Relaxed structures from a DFT study of interstitial N next to interstitial N in AlN (P63mc)

They can include metastable forms, forms that only their symmetry keeps from distorting, and reference structures, such as a clean host or a free molecule. Many lattices were held, and may come from another functional. Learned potentials proposed many of the starting structures, and made any amorphous part.

A supercell with the defect (80 Al and 82 N atoms), relaxed in r2SCAN:
162
Lattice="-12.4285 0 0 6.2142 -5.3817 9.9579 -1.5536 13.4542 0" pbc="T T T"
Al -6.213 1.785 0.002
Al -3.107 1.788 0
Al -10.88 4.477 0.009
Al -4.663 4.474 0.002
Al -1.553 4.48 0.009
Al -12.426 7.157 0.002
Al -6.201 12.559 0
Al -12.44 1.777 0.094
N -11.98 0.078 0.799
N -11.305 -0.159 1.836
N -12.364 11.993 1.796
N -7.777 -0.899 1.897
N -4.665 -0.891 1.898
N -1.557 -0.921 1.926
N -6.228 1.781 1.901
N -3.113 1.793 1.905
N -9.317 1.865 1.909
N -10.87 4.526 1.916
N -7.743 4.501 1.894
N -4.668 4.471 1.9
N -1.603 4.56 1.904
N -9.301 7.161 1.896
N -6.212 7.18 1.899
N -3.144 7.16 1.895
N -0.002 7.166 1.901
N -10.838 9.785 1.894
N -1.6 9.751 1.884
N -7.766 9.871 1.9
N -4.672 9.868 1.901
N -0.1 2.063 2.044
Al -7.789 0.9 2.498
Al -4.664 0.898 2.489
Al -1.544 0.931 2.521
Al -6.21 3.573 2.481
Al -3.107 3.591 2.49
Al -9.295 3.663 2.486
Al -10.865 6.308 2.493
Al -7.752 6.283 2.486
Al -4.674 6.26 2.487
Al -1.582 6.322 2.493
Al -9.292 8.937 2.487
Al -3.152 8.929 2.488
Al 0.001 8.949 2.486
Al -6.216 8.972 2.485
Al -10.759 11.536 2.54
Al -1.637 11.491 2.52
Al -7.759 11.668 2.483
Al -4.676 11.662 2.484
Al -0.056 3.778 2.563
Al -10.925 1.386 2.703
N -9.307 -1.791 4.41
N -6.214 -1.785 4.381
N -3.109 -1.787 4.385
N 0.004 -1.8 4.391
N -7.776 0.9 4.398
N -4.66 0.895 4.39
N -1.552 0.903 4.42
N -9.332 3.595 4.383
N -6.211 3.575 4.373
N -3.1 3.589 4.392
N -7.769 6.275 4.385
N -4.661 6.272 4.388
N -1.559 6.301 4.394
N 1.554 6.297 4.389
N -9.318 8.975 4.38
N -6.214 8.97 4.387
N -3.111 8.972 4.384
N 0.001 8.975 4.388
N 1.553 0.961 4.491
N -0.006 3.654 4.458
Al -7.756 -0.892 5
Al -4.66 -0.897 4.983
Al -1.556 -0.894 4.983
Al 1.556 -0.884 4.979
Al -9.292 1.818 5.038
Al -6.211 1.787 4.979
Al -3.113 1.795 4.986
Al -0.036 1.844 5.034
Al -7.761 4.471 4.952
Al -4.662 4.472 4.966
Al -1.574 4.517 5.01
Al 1.563 4.516 5.009
Al -9.323 7.187 4.97
Al -6.214 7.171 4.964
Al -3.112 7.184 4.976
Al 0 7.183 4.987
Al -7.77 9.874 4.968
Al -4.658 9.875 4.966
Al -1.553 9.855 4.992
Al 1.555 9.86 4.991
N -7.769 4.433 6.826
N -6.219 -3.587 6.854
N -3.094 -3.582 6.853
N 0 -3.593 6.883
N 3.103 -3.588 6.877
N -7.762 -0.903 6.892
N -4.661 -0.906 6.881
N -1.55 -0.9 6.882
N 1.552 -0.898 6.875
N -6.212 1.777 6.876
N -3.11 1.787 6.883
N -0.01 1.809 6.914
N 3.114 1.788 6.911
N -4.661 4.46 6.857
N -1.565 4.495 6.9
N 1.563 4.495 6.899
N -9.33 7.183 6.852
N -6.218 7.151 6.862
N -3.102 7.18 6.868
N 0.002 7.176 6.886
Al -7.799 6.226 7.375
Al -4.642 6.254 7.415
Al -6.213 8.971 7.401
Al -6.21 -1.81 7.488
Al -3.107 -1.798 7.47
Al 0.001 -1.799 7.471
Al 3.108 -1.797 7.474
Al -7.76 0.888 7.484
Al -4.661 0.886 7.472
Al -1.558 0.894 7.477
Al 1.548 0.895 7.472
Al -6.215 3.571 7.457
Al -3.109 3.579 7.472
Al -0.001 3.606 7.483
Al 3.107 3.582 7.48
Al -1.554 6.288 7.479
Al 1.563 6.291 7.487
Al -3.112 8.969 7.469
Al 0.003 8.969 7.476
Al 3.11 8.974 7.469
N -7.833 6.118 9.216
N -4.568 -4.476 9.255
N 4.639 -4.469 9.346
N -4.623 6.223 9.299
N -1.548 -4.49 9.373
N 1.551 -4.484 9.371
N -6.213 -1.808 9.386
N -3.101 -1.787 9.373
N 0 -1.804 9.369
N 3.106 -1.795 9.373
N -4.658 0.887 9.37
N -1.55 0.893 9.37
N 1.542 0.88 9.369
N 4.661 0.889 9.375
N 3.081 3.547 9.367
N -6.208 3.56 9.36
N -3.097 3.57 9.366
N 0.001 3.594 9.377
N -1.551 6.283 9.376
N 1.573 6.29 9.382
Al -6.26 6.999 9.713
Al -3.094 -3.581 9.949
Al 4.639 4.413 9.937
Al -3.12 7.166 9.946
Al -1.545 -0.896 9.952
Al -3.102 1.782 9.955
Al 0.001 1.796 9.954
Al 3.093 1.768 9.956
Al -4.652 4.451 9.952
Al -1.554 4.486 9.956
Al 1.558 4.492 9.956
Al 3.183 7.18 9.95
